Relaxed surfaces of TiV2O4 (Fd-3m)

Miller indices refer to the conventional cell with roughly a = 8.6 Å. A slab's termination, or an adsorbate's site, needn't be the most stable one. Unless it was free, the lattice is the bulk crystal's, which may come from another functional.

A (311) slab (64 O, 16 Ti and 32 V atoms), relaxed in r2SCAN+U with the first 42 atoms held:
112
Lattice="10.4579 0 0 -3.5438 11.5309 0 0 0 24.9612" pbc="T T F"
O 2.626 0.781 10.594
O 1.75 3.64 10.595
O 0.854 6.547 10.594
O -0.022 9.406 10.595
Ti 6.126 0.246 10.904
Ti 4.354 6.012 10.904
V 3.518 2.626 11.211
V 8.711 2.582 11.238
V 6.939 8.348 11.238
V 1.746 8.391 11.211
V 7.843 5.503 11.251
V 6.072 11.269 11.251
Ti 0.875 4.962 11.545
Ti -0.897 10.728 11.545
O -0.871 4.437 11.849
O -2.643 10.203 11.849
O 5.234 1.548 11.866
O 0.022 1.572 11.859
O 4.375 4.442 11.88
O -1.75 7.337 11.859
O 3.462 7.313 11.866
O 2.603 10.208 11.88
V 6.115 3.372 12.481
V 4.343 9.137 12.481
O 2.643 2.324 13.141
O 1.767 5.225 13.143
O 0.871 8.089 13.141
O -0.005 10.99 13.143
O 7.855 2.349 13.159
O 6.979 5.208 13.161
O 6.083 8.114 13.159
O 5.207 10.973 13.161
Ti 0.897 1.814 13.469
Ti -0.875 7.579 13.469
V 4.386 1.305 13.817
V 3.482 4.15 13.803
V 8.747 4.194 13.777
V 2.614 7.071 13.817
V 1.711 9.915 13.803
V 6.975 9.959 13.777
Ti 7.876 0.764 14.111
Ti 6.104 6.53 14.111
V 6.165 0.175 7.686
O 4.294 10.782 7.949
O 6.903 1.972 8.016
O 1.939 2.246 8.121
O 6.216 4.875 8.051
O 0.222 7.796 8.105
O 5.265 7.98 8.067
O -0.858 10.735 8.091
O 1.075 5.032 8.158
Ti -0.698 4.533 8.541
Ti -2.539 10.212 8.535
V 6.782 6.749 8.617
V 3.392 1.049 8.684
V 8.661 1.06 8.669
V 0.763 9.609 8.677
V 2.578 3.883 8.768
V 1.68 6.838 8.771
Ti 6.127 3.4 8.934
Ti 4.376 9.177 8.924
O 4.289 2.939 9.249
O 2.582 8.566 9.247
O 10.391 0.034 9.272
O -0.872 2.837 9.283
O 8.643 5.792 9.278
O 7.811 8.522 9.304
O 3.325 5.707 9.418
O 1.578 11.483 9.358
V 0.876 1.805 9.889
V -0.892 7.559 9.885
O 7.872 0.755 10.57
O 7.011 3.653 10.581
O 6.107 6.518 10.573
O 5.234 9.436 10.575
O 0.866 0.249 14.441
O 6.132 0.237 14.403
O -0.023 3.111 14.434
O 5.253 3.13 14.41
O -0.847 5.997 14.429
O 4.343 5.996 14.395
O -1.778 8.891 14.43
O 3.476 8.907 14.413
V 0.906 4.945 15.07
V -0.916 10.716 15.078
O 7.06 6.863 15.621
O 8.821 1.129 15.703
O 6.19 9.62 15.737
O 3.585 0.959 15.762
O 7.972 3.883 15.766
O 2.649 3.991 15.753
O 1.816 6.713 15.755
O 0.851 9.743 15.755
Ti 6.144 3.372 16.047
Ti 4.378 9.114 16.051
V -0.692 2.966 16.341
V -1.78 5.802 16.272
V -2.537 8.585 16.301
V 1.821 11.516 16.312
V 3.716 5.783 16.356
V -3.478 11.498 16.355
Ti 2.534 2.309 16.504
Ti 0.743 8.03 16.494
O -0.195 4.62 16.843
O -1.998 10.345 16.843
O 0.8 1.845 16.934
O 5.262 4.581 16.905
O 4.318 7.625 16.908
O 6.22 1.782 17.023
O -0.979 7.562 16.968
O 3.489 10.44 17.04
V 7.759 0.648 17.328

A (100) slab (32 O, 8 Ti and 16 V atoms), relaxed in r2SCAN+U:
56
Lattice="6.0128 0 0 0 6.0128 0 0 0 31.8337" pbc="T T F"
O 0.23 0.063 7.217
O 3.022 0.155 7.427
V 4.692 0.956 7.592
Ti 1.563 0.076 8.405
O 4.512 1.536 9.512
O 1.513 1.63 9.484
V 3.061 3.102 9.536
V 5.975 3.081 9.498
O 1.499 4.5 9.457
O 4.531 4.553 9.621
Ti 4.51 0.02 10.626
V 1.47 1.526 11.621
O 3.008 2.998 11.62
O 5.999 3.02 11.597
V 1.526 4.516 11.621
O 2.983 0.029 11.668
O 0.017 6.011 11.676
Ti 4.509 3.026 12.702
V 0.003 0.051 13.786
O 1.517 1.526 13.763
O 4.496 1.53 13.784
O 1.488 4.522 13.757
O 4.524 4.523 13.784
V 3.003 6 13.783
Ti 1.504 3.025 14.841
O 0.003 0.003 15.914
O 3.004 0.033 15.912
V 4.542 1.522 15.917
O 0.004 3.04 15.922
O 3.004 3.009 15.92
V 4.478 4.528 15.917
Ti 1.504 0.018 16.993
O 4.496 1.517 18.05
V 3.004 3.057 18.048
O 1.52 1.515 18.077
V 0.004 2.994 18.051
O 1.491 4.532 18.071
O 4.524 4.536 18.05
Ti 4.511 0.02 19.132
O 3.022 0.013 20.237
V 1.482 1.509 20.213
O 0.024 3.035 20.166
O 2.991 3.005 20.158
V 1.538 4.533 20.213
O 0 6.005 20.214
Ti 4.51 3.026 21.208
O 4.49 1.547 22.213
V 3.045 0.075 22.336
V 5.959 0.096 22.298
O 4.509 4.542 22.322
O 1.494 4.636 22.35
O 1.509 1.494 22.377
Ti 1.445 3.082 23.429
V 4.329 3.963 24.242
O 6 3.161 24.407
O 2.778 3.069 24.616

A (311) slab (64 O, 16 Ti and 32 V atoms), relaxed in r2SCAN+U with the first 46 atoms held:
112
Lattice="10.4579 0 0 -3.5438 11.5309 0 0 0 24.301" pbc="T T F"
Ti -0.875 4.444 10.244
Ti -2.647 10.209 10.244
V 3.482 1.015 10.578
V 8.747 1.058 10.551
V 2.614 3.935 10.591
V 1.711 6.78 10.578
V 6.975 6.824 10.551
V 0.843 9.701 10.591
Ti 6.104 3.394 10.885
Ti 4.332 9.16 10.885
O 5.25 0.004 11.199
O -0.854 2.874 11.22
O 4.358 2.87 11.189
O 8.691 5.746 11.206
O 3.479 5.769 11.199
O -2.626 8.64 11.22
O 2.586 8.635 11.189
O 6.919 11.511 11.206
V 0.886 1.804 11.82
V -0.886 7.569 11.82
O 2.626 0.781 12.499
O 7.872 0.756 12.481
O 1.75 3.64 12.5
O 6.996 3.657 12.483
O 0.854 6.547 12.499
O 6.1 6.521 12.481
O -0.022 9.406 12.5
O 5.224 9.422 12.483
Ti 6.126 0.246 12.809
Ti 4.354 6.012 12.809
V 3.518 2.626 13.116
V 8.711 2.582 13.143
V 6.939 8.348 13.143
V 1.746 8.391 13.116
V 7.843 5.503 13.156
V 6.072 11.269 13.156
Ti 0.875 4.962 13.45
Ti -0.897 10.728 13.45
O 5.234 1.548 13.771
O 0.022 1.572 13.765
O -0.871 4.437 13.754
O 4.375 4.442 13.785
O -1.75 7.337 13.765
O 3.462 7.313 13.771
O -2.643 10.203 13.754
O 2.603 10.208 13.785
O 1.923 0.609 7.433
O 1.001 3.426 7.436
O 0.151 6.374 7.433
O -0.771 9.191 7.436
O 6.079 3.371 7.501
O 4.307 9.136 7.501
O 7.077 0.526 7.66
O 5.305 6.291 7.66
Ti 4.402 2.899 7.886
Ti 2.63 8.665 7.886
V 1.475 5.157 7.977
V -0.297 10.923 7.977
V 7.79 2.375 8.121
V 6.936 5.16 8.132
V 6.018 8.141 8.121
V 5.164 10.925 8.132
Ti 0.904 1.837 8.287
Ti -0.868 7.603 8.287
O 4.363 1.123 8.636
O 9.587 1.297 8.562
O 3.34 4.316 8.605
O 2.591 6.888 8.636
O 7.815 7.062 8.562
O 1.568 10.081 8.605
O 8.649 4.165 8.761
O 6.877 9.93 8.761
V 6.082 0.26 9.196
V 4.31 6.025 9.196
O 1.779 2.091 9.926
O 0.905 4.967 9.886
O 0.007 7.856 9.926
O -0.867 10.732 9.886
O 6.956 2.029 9.979
O 5.995 5.021 9.98
O 5.184 7.795 9.979
O 4.223 10.787 9.98
V 6.113 3.384 14.426
V 4.341 9.15 14.426
O 1.847 5.245 15.01
O 0.076 11.011 15.01
O 2.68 2.329 15.052
O 7.88 2.428 15.102
O 7.058 5.163 15.101
O 0.908 8.095 15.052
O 6.108 8.194 15.102
O 5.286 10.929 15.101
Ti 0.931 1.819 15.376
Ti -0.841 7.585 15.376
V 4.477 1.352 15.732
V 3.586 4.155 15.716
V 8.829 4.198 15.66
V 2.705 7.118 15.732
V 1.814 9.92 15.716
V 7.058 9.964 15.66
Ti 7.731 0.717 15.843
Ti 5.959 6.482 15.843
O 5.109 3.097 16.244
O 3.337 8.862 16.244
O 6.067 0.212 16.322
O 0.987 0.254 16.327
O 0.068 3.126 16.337
O -0.785 6.02 16.327
O 4.295 5.977 16.322
O -1.704 8.892 16.337
V 0.802 4.91 16.666
V -0.97 10.675 16.666

A (110) slab (32 O, 8 Ti and 16 V atoms, net moment 2 μB), relaxed in r2SCAN+U with the first 28 atoms held:
56
Lattice="6.0128 0 0 0 8.5565 0 0 0 25.2568" pbc="T T F"
V 2.975 0 10.36
O 3.021 2.129 10.356
O 5.998 2.149 10.356
V 0.031 4.278 10.36
O 3.021 6.428 10.363
O 5.998 6.407 10.363
O 4.513 0.01 11.848
V 1.503 2.139 11.832
O 4.506 4.268 11.848
O 1.5 0.01 11.877
V 4.51 2.139 11.894
O 1.506 4.268 11.877
Ti 3.006 5.348 11.863
Ti 0 7.487 11.863
V 3.038 0 13.366
O 0.014 2.149 13.369
O 2.992 2.129 13.369
V 5.982 4.278 13.366
O 0.014 6.407 13.363
O 2.992 6.428 13.363
V 4.51 6.417 14.838
Ti 0 1.07 14.869
Ti 3.006 3.209 14.869
O 1.506 4.289 14.855
O 4.506 4.289 14.884
V 1.503 6.417 14.9
O 1.5 8.546 14.855
O 4.513 8.546 14.884
O 6.002 2.06 7.428
O 3.018 2.218 7.428
V 3.022 0.215 7.504
V 5.997 4.063 7.504
O 0.017 6.161 7.661
O 2.989 6.673 7.661
Ti 6.005 1.063 8.844
Ti 3.014 3.215 8.844
O 1.506 4.323 8.837
V 1.503 6.417 8.804
V 4.51 6.417 8.76
O 1.501 8.512 8.837
O 4.518 4.34 8.868
O 4.501 8.495 8.868
O 0.001 2.136 16.386
O 3.005 2.142 16.386
O 5.992 6.34 16.361
O 3.027 6.495 16.361
V 2.973 0.037 16.455
V 0.033 4.241 16.455
Ti 3.022 5.171 17.699
Ti 5.997 7.664 17.699
V 1.503 2.139 17.814
V 4.51 2.139 17.834
O 1.487 0.096 17.921
O 4.509 0.161 17.918
O 4.51 4.118 17.918
O 1.52 4.182 17.921

A (310) slab (64 O, 16 Ti and 32 V atoms), relaxed in r2SCAN+U:
112
Lattice="8.5565 0 0 0 13.445 0 0 0 25.4789" pbc="T T F"
O 4.337 6.062 7.339
O 4.243 12.893 7.371
V 6.248 6.201 7.67
O 6.458 8.093 8.04
V 4.166 1.196 8.052
O 6.075 1.447 8.121
O 2.258 1.639 8.064
Ti 3.342 4.737 8.146
V 4.291 8.047 8.123
O 2.284 8.269 8.106
Ti 5.164 11.605 8.183
V 6.451 3.248 8.694
O 4.353 3.294 8.706
O 4.161 10.074 8.684
O 8.513 3.383 8.766
V 2.097 9.95 8.835
O 0.129 10.064 8.807
Ti 1.073 2.049 9.318
O 6.534 12.133 9.346
V 0.024 5.309 9.404
O 6.464 5.317 9.439
O 2.057 5.365 9.352
Ti 7.55 8.738 9.374
O 2.142 11.911 9.51
V 0.077 12.039 9.465
O 0.016 0.625 9.954
O 4.251 0.649 10.018
V 6.419 0.704 10.019
O 0.023 7.356 10.046
V 2.153 7.376 10.002
O 4.294 7.399 10.093
V 4.252 2.643 10.729
O 2.129 2.718 10.727
O 6.379 2.729 10.735
V 4.312 9.437 10.722
O 6.439 9.389 10.709
Ti 3.194 12.722 10.735
Ti 5.343 6.03 10.757
O 2.187 9.375 10.769
V 2.104 4.715 11.413
O 4.239 4.695 11.384
O 8.529 4.729 11.395
O 4.309 11.42 11.437
V 6.433 11.414 11.351
O 8.55 11.437 11.441
V 0.014 0.042 12.016
O 6.44 13.439 12.045
Ti 7.476 3.356 12.075
O 2.123 6.732 12.058
O 6.422 6.729 12.075
V 8.553 6.712 12.082
Ti 1.086 10.098 12.098
O 2.131 13.421 12.081
O 0.018 2.031 12.744
V 2.146 1.995 12.704
O 4.297 8.725 12.735
O 8.553 8.75 12.728
O 4.275 2.006 12.751
V 6.424 8.761 12.775
Ti 5.364 0.658 13.38
O 2.144 4.027 13.404
V 4.275 4.044 13.397
O 6.401 4.024 13.42
Ti 3.198 7.4 13.404
O 2.161 10.762 13.434
O 6.41 10.78 13.398
V 4.292 10.714 13.463
O 0.031 12.78 14.041
O 4.272 12.764 14.038
O 4.251 6.027 14.084
V 6.382 6.041 14.066
O 8.518 6.061 14.094
V 2.154 12.787 14.128
O 6.465 1.381 14.71
Ti 1.064 4.726 14.722
O 2.1 8.027 14.744
V 8.53 8.113 14.75
Ti 7.473 11.479 14.744
V 0.034 1.319 14.757
O 2.161 1.367 14.77
O 6.407 8.038 14.752
O 0.016 3.357 15.386
O 4.301 3.4 15.433
V 6.431 3.38 15.477
V 2.141 10.052 15.46
O 4.294 10.131 15.524
O 8.53 10.107 15.461
O 2.186 5.439 16.04
V 4.355 12.162 16.014
O 6.42 12.29 15.969
Ti 3.271 2.018 16.105
V 4.302 5.447 16.075
O 6.336 5.391 16.127
O 2.256 12.068 16.133
Ti 5.351 8.707 16.161
V 6.376 0.806 16.644
O 4.407 0.692 16.672
O 4.234 7.373 16.713
O 8.439 0.682 16.795
O 0.075 7.462 16.773
V 2.172 7.508 16.785
Ti 7.62 6.019 17.333
Ti 0.886 12.596 17.296
O 6.562 2.487 17.373
V 0.013 2.709 17.356
O 2.18 2.663 17.439
O 6.536 9.117 17.415
O 1.797 9.309 17.358
V 8.445 9.56 17.427
V 1.969 4.555 17.809
O 0.059 4.694 18.139
O 8.521 11.307 18.108

A (331) slab (96 O, 24 Ti and 48 V atoms), relaxed in r2SCAN+U:
168
Lattice="6.0128 0 0 0 26.3643 0 0 0 27.3859" pbc="T T F"
O 3.153 22.419 7.597
V 3.105 24.522 8.052
Ti 3.057 18.836 8.336
O 3.011 0.103 8.409
Ti 0.083 5.676 8.361
O 4.568 6.678 8.381
O 3.054 13.16 8.382
O 1.541 19.838 8.402
O 4.563 19.953 8.434
O 5.976 26.278 8.399
O 1.561 6.812 8.476
V 1.606 21.854 8.835
V 4.384 21.86 8.791
V 6.005 1.871 8.857
V 4.43 8.633 8.928
V 3.001 15.058 8.857
V 1.581 8.802 9.045
O 0.038 4.015 9.21
O 3.052 17.208 9.236
O 1.546 23.941 9.23
O 1.49 10.707 9.255
O 4.439 10.662 9.313
O 4.558 23.844 9.325
O 2.963 4.393 9.478
Ti 3.008 11.783 9.495
O 5.971 17.602 9.515
Ti 0.032 25 9.562
V 3.025 6.213 9.691
V 0.034 19.437 9.707
Ti 3.026 0.764 10.02
O 1.49 1.807 10.232
Ti 0.025 13.991 10.248
O 4.496 15.015 10.238
O 5.993 21.54 10.203
O 4.557 1.807 10.267
O 5.973 8.364 10.299
O 1.557 15.027 10.294
O 3.053 21.589 10.329
O 3.016 8.262 10.362
V 4.526 3.864 10.707
V 5.967 10.419 10.691
V 1.529 17.079 10.731
V 1.516 3.85 10.753
V 4.525 17.057 10.759
V 2.98 23.645 10.787
O 1.491 5.94 11.244
O 4.458 5.936 11.239
O 2.985 12.527 11.236
O 4.498 19.143 11.25
O 3.038 25.698 11.241
O 0.019 12.434 11.261
O 1.448 19.165 11.253
O 6.006 25.73 11.272
Ti 5.988 6.938 11.514
Ti 2.993 20.151 11.526
V 0.044 1.434 11.749
V 3.053 14.6 11.748
Ti 6.008 22.236 11.947
Ti 3.023 9.071 12.05
O 0.003 3.496 12.23
O 3.02 3.531 12.23
O 1.496 10.089 12.207
O 0.011 16.726 12.24
O 3.023 16.677 12.237
O 1.489 23.282 12.236
O 4.523 23.293 12.222
O 4.532 10.112 12.252
V 2.966 5.586 12.725
V 1.512 12.151 12.733
V 4.491 12.182 12.682
V 5.966 18.785 12.73
V 1.518 25.382 12.674
V 4.508 25.371 12.74
O 1.516 1.068 13.23
O 4.507 1.082 13.182
O 3.029 7.671 13.231
O 5.996 7.671 13.206
O 1.497 14.247 13.172
O 4.521 14.244 13.233
O 0.007 20.871 13.185
O 2.99 20.869 13.218
Ti 3.011 2.144 13.448
Ti 0.006 15.32 13.442
V 0.034 9.744 13.694
V 3.04 22.946 13.693
Ti 0.005 4.182 13.938
Ti 3.013 17.37 13.946
O 1.501 5.244 14.204
O 4.522 5.257 14.156
O 3.013 11.818 14.203
O 5.997 11.821 14.17
O 1.514 18.445 14.154
O 4.503 18.443 14.215
O 0.023 25.019 14.156
O 2.99 25.019 14.181
V 1.501 7.319 14.646
V 5.973 0.74 14.661
V 4.524 7.308 14.713
V 2.96 13.904 14.657
V 1.485 20.507 14.706
V 4.519 20.539 14.654
O 0.016 16.013 15.15
O 3.018 15.964 15.147
O 1.526 22.577 15.135
O 0.014 2.795 15.156
O 3.01 2.829 15.157
O 1.516 9.397 15.165
O 4.495 9.408 15.152
O 4.502 22.601 15.181
Ti 0.017 23.619 15.337
Ti 3.001 10.454 15.44
V 3.05 4.891 15.638
V 0.047 18.09 15.64
Ti 5.999 12.539 15.862
Ti 2.982 25.752 15.873
O 1.452 0.391 16.148
O 4.498 0.385 16.142
O 0.031 6.992 16.145
O 3 6.959 16.115
O 1.492 13.547 16.138
O 4.453 13.524 16.135
O 3.025 20.256 16.126
O 5.991 20.163 16.151
V 4.523 2.475 16.633
V 5.986 9.045 16.6
V 1.519 15.633 16.628
V 1.52 2.462 16.68
V 4.536 15.61 16.657
V 2.96 22.271 16.696
O 0.009 24.428 17.025
O 1.551 4.518 17.12
O 0.047 11.101 17.059
O 1.489 17.675 17.149
O 4.563 17.663 17.093
Ti 3.031 18.698 17.139
O 2.968 24.326 17.088
O 4.497 4.519 17.154
O 2.987 11.15 17.184
Ti 0.02 5.562 17.366
V 0.019 0.113 17.696
V 3.041 13.253 17.681
Ti 3.038 7.69 17.825
O 5.97 1.933 17.908
O 2.966 15.088 17.874
Ti 0.002 20.906 17.892
O 1.551 8.847 18.062
O 1.432 22.029 18.074
O 4.496 21.983 18.133
O 3.045 2.311 18.176
O 4.552 8.748 18.157
O 0.045 15.482 18.152
V 4.587 23.888 18.342
V 2.999 4.454 18.529
V 6.007 17.632 18.531
V 1.425 24.058 18.459
V 1.377 10.829 18.596
V 4.612 10.835 18.552
O 4.567 25.878 18.91
Ti 3.09 0.65 19.026
O 0.004 6.223 18.977
O 2.969 6.412 18.988
O 1.557 12.737 18.952
O 4.547 12.852 18.985
O 0.049 19.53 19.006
O 1.561 26.013 19.006
Ti 0.05 13.853 19.052
V 0.098 8.168 19.334
O 0.146 10.271 19.79

A (210) slab (48 O, 12 Ti and 24 V atoms), relaxed in r2SCAN+U with the first 34 atoms held:
84
Lattice="8.5033 0 0 4.2517 9.5546 0 0 0 26.1368" pbc="T T F"
V 2.104 1.003 11.14
O 6.385 5.767 11.144
O 4.244 0.979 11.167
O 8.491 0.999 11.172
V 8.525 5.761 11.18
O 10.642 5.784 11.158
Ti 3.189 4.34 11.636
O 2.138 2.896 12.114
O 6.385 2.913 12.128
V 8.525 2.919 12.092
O 4.244 7.701 12.105
O 8.491 7.681 12.1
V 10.607 7.677 12.132
Ti 5.315 1.478 12.588
O 6.385 0.044 13.048
V 6.355 4.835 13.044
V 0.022 0.038 13.084
O 2.138 0.06 13.061
O 4.239 4.83 13.076
O 8.495 4.81 13.07
Ti 7.44 8.171 13.54
V 2.104 1.953 14.035
O 4.244 1.978 14.009
O 8.491 1.957 14.004
O 6.39 6.728 14.018
O 10.637 6.744 14.031
V 4.274 6.75 13.996
Ti 9.566 5.31 14.492
V 10.607 8.666 14.948
O 2.134 3.875 14.952
V 4.274 3.869 14.987
O 6.39 3.892 14.965
O 4.244 8.641 14.974
O 8.491 8.662 14.979
O 6.26 7.688 7.256
V 4.388 7.876 7.688
Ti 7.284 6.314 7.959
O 8.485 0.106 8.291
O 2.227 4.814 8.299
O 6.323 4.823 8.273
O 4.127 0.172 8.387
V 4.3 4.635 8.425
V 6.409 9.523 8.351
Ti 9.729 3.432 8.918
O 2.193 1.873 9.214
O 4.228 6.633 9.234
V 10.593 6.637 9.235
V 4.319 1.82 9.268
O 8.566 6.729 9.261
O 6.36 1.893 9.365
Ti 7.404 0.503 9.746
V 6.369 3.806 10.146
O 8.474 3.895 10.219
O 6.366 8.629 10.235
V 8.531 8.644 10.163
O 10.645 8.551 10.176
O 4.268 3.774 10.253
Ti 5.313 7.184 10.692
Ti 7.462 2.474 15.448
V 4.28 1.001 15.908
O 6.42 0.996 15.942
O 4.229 5.788 15.898
V 6.345 5.799 15.932
O 8.475 5.896 15.895
O 2.131 1.067 15.972
Ti 5.304 9.165 16.41
V 2.056 2.998 16.803
O 8.508 3.128 16.774
O 4.151 2.888 16.868
O 6.429 7.733 16.874
O 10.647 7.815 16.927
V 8.55 7.819 16.958
Ti 3.148 6.265 17.363
O 10.479 4.861 17.718
V 8.542 4.965 17.681
O 8.823 9.511 17.672
O 12.703 9.549 17.721
V 6.514 0.226 17.82
O 6.514 4.786 17.854
Ti 5.428 3.257 18.168
O 8.334 6.651 18.478
V 6.215 6.654 18.572
O 4.244 6.455 18.709
O 6.339 1.841 18.752
